Relaxed structures: Fm-3m Pd(100) on P-4m2 InGaP2(112) [zincblende (110)]

6 cells of Pd(100) on 1 of InGaP2(112), with [011] along [1-10]; the film is strained by +2.2% and −3.0% in the plane and +0.7% along its normal. The learned potential PET-MAD placed the film on the substrate, for up to three pairs of terminations. DFT then relaxed up to 6 Å on each side of the interface, with the rest of the substrate held and the rest of the film rigid, and the same atoms of each slab alone.

The interface (Ga11In11P22Pd36), relaxed in r2SCAN+rVV10:
80
Lattice="5.6352 0 0 0 8.0219 0 0 0 46.08" pbc="T T F"
P 4.179 1.657 7.039
P 3.953 5.893 7.194
In 5.257 3.819 7.702
Ga 5.234 7.747 7.767
In 2.818 1.778 9.215
Ga 2.808 5.791 9.291
P 1.402 7.706 9.258
P 1.413 3.874 9.435
P 4.22 5.732 11.238
P 4.183 1.892 11.388
Ga 5.616 3.798 11.359
In 5.619 7.838 11.363
Ga 2.818 1.822 13.338
P 1.409 3.742 13.254
In 2.818 5.833 13.338
P 1.409 7.925 13.423
P 4.226 1.762 15.259
In 0 3.854 15.344
Ga 0 7.865 15.344
P 4.226 5.945 15.429
In 2.818 1.875 17.349
Ga 2.818 5.886 17.349
P 1.409 7.805 17.264
P 1.409 3.966 17.434
P 4.226 5.826 19.269
P 4.226 1.987 19.439
Ga 0 3.906 19.354
In 0 7.917 19.354
P 1.409 3.846 21.275
P 1.409 0.007 21.445
Ga 2.818 1.927 21.36
In 2.818 5.938 21.36
P 4.189 1.848 23.34
In 5.615 3.918 23.346
Ga 5.616 7.976 23.327
P 4.273 6.042 23.419
P 1.427 7.859 25.177
Ga 2.874 5.959 25.305
P 1.451 4.083 25.369
In 2.826 1.939 25.506
In 0.455 7.735 27.449
Ga 0.624 4.535 27.522
P 3.721 5.558 27.542
P 3.258 1.956 28.037
Pd 4.442 3.7 28.9
Pd 2.024 5.995 29.027
Pd 4.852 1.012 29.333
Pd 1.734 3.305 29.293
Pd 4.887 6.344 29.303
Pd 1.989 0.665 29.384
Pd 0.523 4.798 31.229
Pd 3.337 4.824 31.246
Pd 3.365 2.179 31.301
Pd 0.583 7.477 31.316
Pd 3.394 7.471 31.309
Pd 0.522 2.144 31.381
Pd 1.973 0.8 33.27
Pd 4.772 0.797 33.279
Pd 1.954 3.488 33.261
Pd 4.758 3.492 33.269
Pd 1.953 6.14 33.256
Pd 4.776 6.14 33.257
Pd 0.546 2.139 35.222
Pd 3.364 2.139 35.222
Pd 0.546 4.813 35.222
Pd 3.364 4.813 35.222
Pd 0.546 7.487 35.222
Pd 3.364 7.487 35.222
Pd 1.952 0.796 37.168
Pd 4.769 0.796 37.168
Pd 1.952 3.47 37.168
Pd 4.769 3.47 37.168
Pd 1.952 6.144 37.168
Pd 4.769 6.144 37.168
Pd 0.543 2.134 39.103
Pd 3.361 2.134 39.103
Pd 0.543 4.808 39.103
Pd 3.361 4.808 39.103
Pd 0.543 7.482 39.103
Pd 3.361 7.482 39.103

The strained slab of Fm-3m Pd(100) alone (Pd36), relaxed in r2SCAN+rVV10:
36
Lattice="5.6352 0 0 0 8.0219 0 0 0 23.04" pbc="T T F"
Pd 1.962 0.801 6.672
Pd 4.78 0.797 6.672
Pd 1.951 3.475 6.672
Pd 4.767 3.471 6.67
Pd 1.956 6.149 6.673
Pd 4.771 6.145 6.672
Pd 0.546 2.138 8.604
Pd 3.365 2.135 8.603
Pd 0.545 4.811 8.605
Pd 3.362 4.809 8.605
Pd 0.547 7.484 8.605
Pd 3.365 7.483 8.605
Pd 1.957 0.8 10.548
Pd 4.774 0.799 10.548
Pd 1.954 3.474 10.548
Pd 4.771 3.473 10.548
Pd 1.955 6.148 10.548
Pd 4.773 6.146 10.549
Pd 0.547 2.136 12.489
Pd 3.364 2.136 12.489
Pd 0.547 4.81 12.489
Pd 3.364 4.81 12.489
Pd 0.547 7.484 12.489
Pd 3.364 7.484 12.489
Pd 1.952 0.793 14.435
Pd 4.77 0.793 14.435
Pd 1.952 3.467 14.435
Pd 4.77 3.467 14.435
Pd 1.952 6.141 14.435
Pd 4.77 6.141 14.435
Pd 0.543 2.131 16.37
Pd 3.361 2.131 16.37
Pd 0.543 4.805 16.37
Pd 3.361 4.805 16.37
Pd 0.543 7.479 16.37
Pd 3.361 7.479 16.37
